Relaxed point defects in Al6C3N2 (R-3m)

Each is one defect in a periodic cell, named by the atoms that it adds and removes. Nearby atoms may have rearranged, and its site needn't be the most stable one. Unless it was free, the lattice is the bulk crystal's, which may come from another functional.

N in place of one C atom (Al114C56N39, charge +1), relaxed in r2SCAN:
209
Lattice="-13.0261 -5.6405 0 -11.3978 8.4607 0 -6.513 1.8802 -13.4188" pbc="T T T"
C -21.17 -0.941 -13.417
C -19.538 7.52 -13.417
Al -17.909 -2.819 -12.431
Al -22.797 0 -12.428
Al -19.54 -0.001 -12.425
Al -16.284 0 -12.426
Al -13.026 0.003 -12.429
Al -27.679 2.822 -12.425
Al -24.423 2.823 -12.426
Al -21.169 2.821 -12.427
Al -17.913 2.819 -12.427
Al -14.654 2.821 -12.429
Al -11.399 2.821 -12.428
Al -8.141 2.82 -12.431
Al -26.053 5.642 -12.426
Al -22.795 5.642 -12.428
Al -19.539 5.639 -12.426
Al -16.282 5.64 -12.428
Al -13.026 5.639 -12.43
Al -21.167 8.459 -12.424
Al -17.909 8.459 -12.433
N -17.923 -2.828 -10.609
N -22.789 -0.006 -10.612
N -19.539 -0.003 -10.609
N -16.289 -0.006 -10.61
N -13.028 0.001 -10.614
N -9.766 0.001 -10.608
N -24.422 2.819 -10.612
N -21.166 2.822 -10.613
N -17.91 2.822 -10.613
N -14.654 2.82 -10.614
N -11.389 2.817 -10.612
N -8.127 2.813 -10.608
N -26.059 5.638 -10.61
N -22.797 5.642 -10.613
N -19.537 5.649 -10.61
N -16.282 5.648 -10.612
N -13.023 5.638 -10.615
N -17.909 8.475 -10.61
N -14.655 8.462 -10.609
Al -6.512 1.879 -9.979
Al -21.164 -0.94 -9.902
Al -17.914 -0.94 -9.902
Al -14.656 -0.94 -9.904
Al -11.401 -0.94 -9.905
Al -26.047 1.878 -9.905
Al -22.792 1.88 -9.904
Al -19.538 1.884 -9.905
Al -16.283 1.88 -9.905
Al -13.025 1.881 -9.905
Al -9.766 1.878 -9.902
Al -27.681 4.698 -9.902
Al -24.425 4.7 -9.904
Al -21.168 4.704 -9.905
Al -17.91 4.702 -9.904
Al -14.653 4.702 -9.905
Al -11.396 4.699 -9.904
Al -19.539 7.524 -9.902
Al -16.28 7.523 -9.902
N -6.512 1.88 -8.102
C -16.32 -3.759 -7.98
C -21.148 -0.972 -7.981
C -17.929 -0.973 -7.98
C -14.658 -0.943 -7.987
C -11.398 -0.938 -7.988
C -22.786 1.874 -7.987
C -19.536 1.881 -7.987
C -16.284 1.871 -7.988
C -13.016 1.884 -7.988
C -9.731 1.881 -7.98
C -24.433 4.698 -7.987
C -21.164 4.712 -7.988
C -17.911 4.706 -7.987
C -14.661 4.707 -7.988
C -11.392 4.699 -7.988
C -13.026 7.519 -7.988
C -19.519 7.554 -7.981
C -16.301 7.553 -7.981
Al -17.958 -2.847 -7.589
Al -14.669 -2.823 -7.623
Al -22.784 -0.01 -7.624
Al -19.539 0.005 -7.619
Al -16.292 -0.013 -7.624
Al -13.029 0.002 -7.623
Al -9.772 -0.001 -7.619
Al -6.512 0.055 -7.59
Al -24.42 2.815 -7.622
Al -21.163 2.827 -7.622
Al -17.908 2.823 -7.623
Al -14.654 2.821 -7.624
Al -11.381 2.819 -7.623
Al -8.093 2.794 -7.589
Al -22.802 5.641 -7.622
Al -13.025 5.637 -7.623
Al -19.534 5.656 -7.623
Al -16.289 5.656 -7.624
Al -14.65 8.459 -7.619
Al -16.278 -3.768 -5.8
Al -17.915 -0.932 -5.8
Al -14.654 -0.941 -5.803
Al -11.403 -0.941 -5.8
Al -8.151 -0.94 -5.801
Al -22.791 1.88 -5.804
Al -19.538 1.885 -5.8
Al -16.281 1.877 -5.805
Al -13.024 1.883 -5.805
Al -9.775 1.873 -5.8
Al -24.428 4.697 -5.804
Al -21.169 4.705 -5.804
Al -17.912 4.7 -5.803
Al -14.658 4.701 -5.805
Al -11.398 4.702 -5.803
Al -8.138 4.709 -5.8
Al -16.274 7.52 -5.8
Al -13.023 7.517 -5.799
Al -6.514 1.88 -5.504
C -17.914 -2.822 -5.441
C -14.658 -2.821 -5.437
C -11.402 -2.821 -5.438
C -19.539 0.003 -5.432
C -16.285 -0.004 -5.436
C -13.028 0.003 -5.438
C -9.773 -0.001 -5.432
C -6.513 0.004 -5.442
C -24.422 2.817 -5.437
C -21.166 2.825 -5.438
C -17.908 2.821 -5.437
C -14.654 2.821 -5.439
C -11.393 2.822 -5.437
C -8.139 2.819 -5.441
C -19.538 5.645 -5.437
C -16.286 5.644 -5.437
C -13.027 5.638 -5.437
C -9.767 5.639 -5.437
C -14.652 8.459 -5.432
Al -17.877 -2.801 -3.499
Al -14.647 -2.818 -3.519
Al -11.398 -2.822 -3.521
Al -19.539 0.007 -3.515
Al -16.276 0.004 -3.519
Al -13.025 0.004 -3.521
Al -9.776 -0.003 -3.515
Al -6.514 -0.039 -3.5
Al -3.251 -0.003 -3.515
Al -24.423 2.821 -3.52
Al -21.169 2.822 -3.521
Al -17.908 2.818 -3.52
Al -14.654 2.821 -3.521
Al -11.405 2.825 -3.519
Al -8.177 2.841 -3.5
Al -19.541 5.633 -3.519
Al -16.282 5.633 -3.519
Al -13.03 5.64 -3.52
Al -9.776 5.647 -3.519
N -16.281 -3.756 -2.808
N -13.027 -3.759 -2.807
N -17.907 -0.94 -2.809
N -14.651 -0.939 -2.81
N -11.398 -0.941 -2.808
N -8.14 -0.943 -2.809
N -4.888 -0.942 -2.809
N -22.797 1.88 -2.807
N -19.54 1.882 -2.808
N -16.28 1.879 -2.809
N -13.026 1.883 -2.809
N -9.773 1.885 -2.809
N -6.514 1.881 -2.842
N -21.167 4.701 -2.808
N -17.912 4.698 -2.811
N -14.657 4.701 -2.808
N -11.401 4.704 -2.809
N -8.146 4.702 -2.809
N -13.026 7.522 -2.807
Al -13.026 -3.759 -0.992
Al -9.767 -3.759 -0.993
Al -17.91 -0.937 -0.992
Al -14.653 -0.938 -0.995
Al -11.399 -0.94 -0.993
Al -8.142 -0.94 -0.991
Al -4.884 -0.941 -0.992
Al -22.794 1.88 -0.992
Al -19.537 1.883 -0.993
Al -16.281 1.88 -0.995
Al -13.026 1.881 -0.994
Al -9.771 1.88 -0.992
Al -6.513 1.881 -1.014
Al -3.255 1.881 -0.991
Al -17.91 4.7 -0.996
Al -14.655 4.699 -0.993
Al -11.399 4.7 -0.994
Al -8.14 4.701 -0.991
Al -13.025 7.519 -0.992
C -11.398 -2.821 0.001
C -8.14 -2.818 -0.001
C -19.539 0.002 -0.003
C -16.284 -0.001 -0.001
C -13.027 -0.002 -0.001
C -9.77 -0.001 -0.003
C -6.513 0.007 -0.008
C -3.255 0 0
C 0.001 0 -0.001
C -21.168 2.822 0.001
C -17.91 2.823 -0.001
C -14.654 2.82 -0.001
C -11.396 2.82 -0.001
C -8.137 2.818 -0.008
C -4.889 2.818 -0.008
C -16.282 5.644 -0.001
C -9.768 5.639 0.001

C in place of one N atom (Al114C58N37, charge -1), relaxed in r2SCAN:
209
Lattice="-13.0261 -5.6405 0 -11.3978 8.4607 0 -6.513 1.8802 -13.4188" pbc="T T T"
C -13.026 1.86 -13.381
C -14.672 4.71 -13.381
C -11.381 4.711 -13.382
Al -17.911 -2.82 -12.43
Al -22.796 0 -12.418
Al -19.536 0.001 -12.43
Al -16.275 0 -12.431
Al -13.026 0 -12.418
Al -27.685 2.813 -12.432
Al -24.422 2.813 -12.43
Al -21.166 2.821 -12.427
Al -17.907 2.826 -12.431
Al -14.655 2.819 -12.421
Al -11.397 2.821 -12.422
Al -8.146 2.827 -12.431
Al -26.054 5.637 -12.429
Al -22.797 5.639 -12.428
Al -19.541 5.642 -12.427
Al -16.283 5.64 -12.418
Al -13.027 5.641 -12.422
Al -21.175 8.462 -12.431
Al -17.914 8.464 -12.429
N -17.909 -2.82 -10.617
N -22.789 0.004 -10.603
N -19.535 0.001 -10.616
N -16.278 -0.001 -10.615
N -13.024 -0.008 -10.603
N -9.771 0 -10.616
N -24.422 2.818 -10.614
N -21.164 2.821 -10.612
N -17.909 2.82 -10.615
N -14.655 2.819 -10.605
N -11.397 2.821 -10.607
N -8.143 2.823 -10.616
N -26.051 5.637 -10.614
N -22.795 5.638 -10.612
N -19.54 5.64 -10.612
N -16.29 5.644 -10.603
N -13.028 5.643 -10.607
N -17.914 8.461 -10.615
N -14.656 8.459 -10.616
Al -21.164 -0.94 -9.9
Al -17.909 -0.942 -9.903
Al -14.652 -0.943 -9.903
Al -11.396 -0.941 -9.901
Al -26.054 1.882 -9.903
Al -22.793 1.88 -9.901
Al -19.536 1.878 -9.903
Al -16.282 1.879 -9.903
Al -13.025 1.879 -9.901
Al -9.767 1.882 -9.901
Al -6.514 1.882 -9.9
Al -27.683 4.699 -9.903
Al -24.424 4.698 -9.904
Al -21.166 4.701 -9.903
Al -17.912 4.701 -9.901
Al -14.657 4.703 -9.902
Al -11.397 4.703 -9.902
Al -19.539 7.524 -9.901
Al -16.288 7.523 -9.899
C -16.282 -3.76 -7.989
C -21.168 -0.939 -7.986
C -17.909 -0.94 -7.989
C -14.654 -0.94 -7.987
C -11.396 -0.94 -7.984
C -22.796 1.882 -7.985
C -19.539 1.879 -7.987
C -16.283 1.881 -7.986
C -13.027 1.88 -7.985
C -9.771 1.881 -7.987
C -6.514 1.881 -7.99
C -24.423 4.701 -7.988
C -21.167 4.699 -7.987
C -17.911 4.699 -7.986
C -14.654 4.7 -7.986
C -11.399 4.702 -7.986
C -19.539 7.52 -7.987
C -16.284 7.52 -7.985
C -13.027 7.522 -7.986
Al -17.917 -2.823 -7.604
Al -14.655 -2.82 -7.621
Al -22.795 0 -7.62
Al -19.538 -0.003 -7.62
Al -16.282 0 -7.62
Al -13.025 -0.001 -7.621
Al -9.767 0.002 -7.619
Al -6.514 0.007 -7.602
Al -24.425 2.821 -7.619
Al -21.166 2.82 -7.62
Al -17.912 2.819 -7.619
Al -14.654 2.821 -7.62
Al -11.398 2.821 -7.621
Al -8.136 2.818 -7.602
Al -22.794 5.641 -7.62
Al -19.539 5.641 -7.619
Al -16.283 5.641 -7.62
Al -13.026 5.643 -7.621
Al -14.657 8.463 -7.619
Al -16.278 -3.76 -5.798
Al -17.908 -0.936 -5.798
Al -14.654 -0.939 -5.802
Al -11.396 -0.94 -5.799
Al -8.144 -0.945 -5.797
Al -22.799 1.881 -5.802
Al -19.54 1.878 -5.799
Al -16.283 1.881 -5.802
Al -13.028 1.88 -5.802
Al -9.776 1.88 -5.798
Al -24.423 4.702 -5.802
Al -21.167 4.697 -5.801
Al -17.912 4.699 -5.802
Al -14.654 4.699 -5.803
Al -11.399 4.701 -5.803
Al -8.146 4.704 -5.798
Al -16.281 7.516 -5.798
Al -13.028 7.522 -5.799
Al -6.515 1.88 -5.728
C -17.897 -2.812 -5.453
C -6.514 -0.016 -5.452
C -8.157 2.828 -5.453
C -14.65 -2.818 -5.437
C -11.396 -2.821 -5.435
C -19.54 -0.001 -5.433
C -16.279 0.004 -5.436
C -13.025 0 -5.435
C -9.77 0 -5.432
C -24.426 2.823 -5.435
C -21.169 2.818 -5.435
C -17.912 2.819 -5.434
C -14.655 2.82 -5.435
C -11.404 2.822 -5.437
C -19.541 5.635 -5.436
C -16.282 5.635 -5.436
C -13.027 5.642 -5.435
C -9.774 5.644 -5.436
C -14.655 8.461 -5.433
Al -14.649 -2.822 -3.518
Al -11.395 -2.822 -3.517
Al -19.541 -0.003 -3.514
Al -16.282 0.006 -3.517
Al -13.026 0.001 -3.517
Al -9.768 0 -3.512
Al -6.514 0.001 -3.517
Al -3.259 0.002 -3.513
Al -24.424 2.824 -3.517
Al -21.171 2.818 -3.517
Al -17.911 2.819 -3.516
Al -14.656 2.821 -3.517
Al -11.405 2.818 -3.518
Al -8.142 2.819 -3.517
Al -4.887 2.819 -3.517
Al -19.544 5.636 -3.517
Al -16.279 5.637 -3.517
Al -13.028 5.641 -3.517
Al -9.771 5.646 -3.517
N -16.242 -3.759 -2.811
N -13.018 -3.758 -2.81
N -8.162 -0.976 -2.809
N -4.865 -0.976 -2.81
N -17.891 -0.904 -2.811
N -14.65 -0.937 -2.81
N -11.404 -0.944 -2.809
N -22.803 1.887 -2.809
N -19.541 1.887 -2.809
N -16.28 1.888 -2.808
N -13.036 1.881 -2.808
N -9.812 1.881 -2.81
C -6.515 1.88 -2.845
N -21.171 4.692 -2.809
N -17.912 4.695 -2.809
N -14.651 4.694 -2.808
N -11.404 4.704 -2.81
N -8.163 4.736 -2.809
N -13.021 7.519 -2.809
Al -13.026 -3.757 -0.995
Al -9.766 -3.762 -0.995
Al -17.911 -0.954 -0.999
Al -14.654 -0.941 -0.994
Al -11.395 -0.939 -0.995
Al -8.128 -0.932 -0.997
Al -4.896 -0.932 -0.998
Al -22.799 1.878 -0.995
Al -19.54 1.877 -0.995
Al -16.282 1.878 -0.993
Al -13.025 1.882 -0.994
Al -9.757 1.888 -0.997
Al -6.513 1.881 -0.998
Al -3.269 1.888 -0.999
Al -17.911 4.7 -0.994
Al -14.656 4.701 -0.993
Al -11.398 4.7 -0.995
Al -8.142 4.685 -0.997
Al -13.028 7.522 -0.995
C -13.028 -5.636 -0.002
C -14.649 -2.816 0
C -11.393 -2.82 -0.002
C -8.14 -2.827 0.001
C -19.539 -0.002 -0.004
C -16.276 0.001 0.001
C -13.023 0.002 -0.001
C -9.768 0.001 -0.002
C -3.257 0.002 -0.003
C -21.17 2.816 -0.002
C -17.911 2.816 0
C -14.655 2.82 0.001
C -11.403 2.825 0.001
C -16.284 5.634 0
C -13.029 5.642 -0.001
C -9.777 5.642 0

One Al vacancy (Al113C57N38, charge -3), relaxed in r2SCAN:
208
Lattice="-13.0261 -5.6405 0 -11.3978 8.4607 0 -6.513 1.8802 -13.4188" pbc="T T T"
C -13.027 1.733 -13.316
C -14.782 4.775 -13.315
C -11.271 4.774 -13.315
Al -17.912 -2.822 -12.451
Al -16.25 0.015 -12.457
Al -27.684 2.784 -12.458
Al -24.428 2.782 -12.455
Al -17.878 2.834 -12.454
Al -8.172 2.839 -12.46
Al -14.535 2.889 -12.522
Al -11.519 2.89 -12.523
Al -13.027 5.501 -12.522
Al -21.197 8.482 -12.456
Al -22.767 0.015 -12.401
Al -19.521 0.002 -12.447
Al -13.026 -0.033 -12.401
Al -21.158 2.823 -12.44
Al -26.058 5.622 -12.446
Al -22.797 5.631 -12.441
Al -19.546 5.645 -12.441
Al -16.312 5.659 -12.401
Al -17.924 8.474 -12.449
N -14.644 2.826 -10.668
N -11.409 2.827 -10.67
N -13.027 5.628 -10.668
N -17.91 -2.821 -10.633
N -22.755 0.023 -10.583
N -19.521 0.004 -10.626
N -16.27 -0.006 -10.634
N -13.025 -0.048 -10.582
N -9.78 -0.001 -10.633
N -24.418 2.809 -10.631
N -21.154 2.825 -10.619
N -17.905 2.828 -10.63
N -8.144 2.832 -10.639
N -26.055 5.622 -10.625
N -22.795 5.626 -10.619
N -19.55 5.646 -10.62
N -16.325 5.664 -10.583
N -17.925 8.471 -10.63
N -14.665 8.452 -10.635
Al -14.653 -0.955 -9.909
Al -11.397 -0.95 -9.908
Al -21.155 -0.937 -9.908
Al -17.9 -0.941 -9.92
Al -26.057 1.854 -9.947
Al -22.784 1.882 -9.908
Al -19.525 1.881 -9.92
Al -16.259 1.89 -9.948
Al -13.025 1.882 -9.949
Al -9.788 1.896 -9.946
Al -6.524 1.888 -9.917
Al -27.687 4.688 -9.921
Al -24.427 4.686 -9.921
Al -21.166 4.7 -9.913
Al -17.92 4.708 -9.907
Al -14.655 4.701 -9.949
Al -11.399 4.699 -9.949
Al -19.547 7.533 -9.918
Al -16.301 7.529 -9.907
C -16.286 -3.764 -8.002
C -21.162 -0.941 -7.991
C -17.908 -0.942 -8.001
C -14.657 -0.945 -7.989
C -11.394 -0.945 -7.987
C -22.794 1.885 -7.988
C -19.536 1.878 -7.997
C -16.279 1.881 -8.016
C -13.027 1.878 -8.016
C -9.773 1.882 -8.019
C -6.516 1.883 -8.004
C -24.425 4.698 -7.998
C -21.167 4.699 -7.992
C -17.917 4.699 -7.987
C -14.656 4.7 -8.016
C -11.397 4.701 -8.015
C -19.541 7.523 -7.999
C -16.287 7.525 -7.99
C -13.029 7.517 -8.015
Al -17.92 -2.826 -7.606
Al -14.66 -2.827 -7.627
Al -22.793 -0.002 -7.641
Al -19.534 -0.005 -7.625
Al -16.284 0.002 -7.634
Al -13.026 -0.001 -7.641
Al -9.767 0.007 -7.631
Al -6.517 0.013 -7.601
Al -24.429 2.817 -7.634
Al -21.163 2.819 -7.624
Al -17.907 2.818 -7.632
Al -14.652 2.821 -7.647
Al -11.399 2.82 -7.646
Al -8.138 2.814 -7.608
Al -22.796 5.636 -7.624
Al -19.542 5.647 -7.623
Al -16.283 5.643 -7.64
Al -13.027 5.637 -7.646
Al -14.656 8.459 -7.632
Al -16.283 -3.762 -5.798
Al -17.905 -0.941 -5.797
Al -14.656 -0.942 -5.809
Al -11.395 -0.939 -5.808
Al -8.142 -0.938 -5.795
Al -22.796 1.879 -5.811
Al -19.535 1.876 -5.801
Al -16.278 1.882 -5.809
Al -13.026 1.879 -5.816
Al -9.774 1.884 -5.801
Al -24.425 4.699 -5.805
Al -21.166 4.699 -5.801
Al -17.91 4.703 -5.809
Al -14.654 4.7 -5.816
Al -11.395 4.699 -5.815
Al -8.142 4.7 -5.803
Al -16.285 7.519 -5.803
Al -13.029 7.517 -5.807
Al -6.515 1.883 -5.716
C -17.895 -2.811 -5.455
C -6.514 -0.016 -5.454
C -8.16 2.829 -5.457
C -14.652 -2.822 -5.438
C -11.398 -2.822 -5.44
C -19.536 -0.001 -5.432
C -16.279 0.006 -5.439
C -13.027 0 -5.444
C -9.771 0.003 -5.433
C -24.426 2.818 -5.444
C -21.165 2.818 -5.44
C -17.907 2.821 -5.442
C -14.651 2.821 -5.447
C -11.404 2.821 -5.444
C -19.541 5.64 -5.435
C -16.279 5.637 -5.44
C -13.024 5.637 -5.448
C -9.771 5.643 -5.441
C -14.653 8.458 -5.434
Al -14.672 -2.826 -3.513
Al -11.399 -2.82 -3.518
Al -19.538 -0.015 -3.504
Al -16.294 -0.009 -3.513
Al -13.028 -0.001 -3.521
Al -9.759 0.009 -3.504
Al -3.268 0.005 -3.506
Al -6.513 0.081 -3.504
Al -24.426 2.817 -3.521
Al -21.167 2.819 -3.518
Al -17.909 2.823 -3.518
Al -14.653 2.821 -3.523
Al -11.384 2.815 -3.517
Al -8.076 2.781 -3.506
Al -4.953 2.781 -3.504
Al -13.024 5.638 -3.524
Al -9.757 5.628 -3.516
Al -19.535 5.658 -3.511
Al -16.284 5.657 -3.515
N -6.514 1.882 -2.987
N -16.276 -3.761 -2.808
N -13.025 -3.761 -2.819
N -17.906 -0.932 -2.806
N -14.654 -0.939 -2.813
N -11.405 -0.944 -2.821
N -8.147 -0.946 -2.806
N -4.88 -0.947 -2.807
N -22.798 1.882 -2.819
N -19.538 1.888 -2.821
N -16.28 1.885 -2.814
N -13.03 1.88 -2.815
N -9.781 1.881 -2.807
N -21.169 4.699 -2.817
N -17.91 4.7 -2.813
N -14.651 4.698 -2.815
N -11.4 4.699 -2.815
N -8.146 4.708 -2.808
N -13.02 7.515 -2.823
Al -9.756 -3.762 -0.997
Al -13.031 -3.75 -0.998
Al -17.922 -1.027 -0.984
Al -14.653 -0.942 -0.992
Al -11.37 -0.926 -1.003
Al -8.072 -0.888 -0.984
Al -4.954 -0.888 -0.985
Al -19.539 1.849 -1.003
Al -22.803 1.87 -0.999
Al -16.28 1.868 -0.993
Al -13.016 1.886 -0.994
Al -9.69 1.915 -0.984
Al -3.336 1.914 -0.985
Al -8.132 4.614 -0.986
Al -17.912 4.7 -0.991
Al -14.665 4.704 -0.994
Al -11.397 4.701 -0.993
Al -13.053 7.536 -1.005
C -13.034 -5.628 -0.018
C -8.145 -2.858 -0.007
C -14.62 -2.805 -0.009
C -11.384 -2.821 -0.016
C -19.541 -0.004 -0.024
C -16.254 0.02 -0.005
C -13.012 0.004 -0.011
C -9.766 -0.001 -0.023
C -3.259 0.001 -0.026
C -21.174 2.807 -0.016
C -17.913 2.806 -0.011
C -14.654 2.82 -0.009
C -11.43 2.833 -0.007
C -16.279 5.605 -0.006
C -13.036 5.648 -0.013
C -9.801 5.662 -0.01
